Relaxed crystal structures

Cu2CdSiSe2S2 (C2), relaxed in r2SCAN:
{"group": "C2", "cell": {"a": 11.878, "b": 5.59, "c": 5.598, "beta": 117.18}, "sites": [["Cu", "4c", 0.2504, 0, 0.2791], ["Cd", "2a", 0, 0.4972, 0], ["Si", "2b", 0, 0.018, 0.5], ["Se", "4c", 0.1342, 0.7866, 0.8546], ["S", "4c", 0.1269, 0.2277, 0.4059]]}

Cu2ZnSiSe3S (Cm), relaxed in r2SCAN:
{"group": "Cm", "cell": {"a": 7.674, "b": 7.729, "c": 6.656, "beta": 124.82}, "sites": [["Cu", "4b", 0, 0.235, 0], ["Zn", "2a", 0.4854, 0, 0.4802], ["Si", "2a", 0.9984, 0, 0.4817], ["Se", "2a", 0.6321, 0, 0.2303], ["Se", "4b", 0.1197, 0.2372, 0.736], ["S", "2a", 0.1079, 0, 0.2447]]}
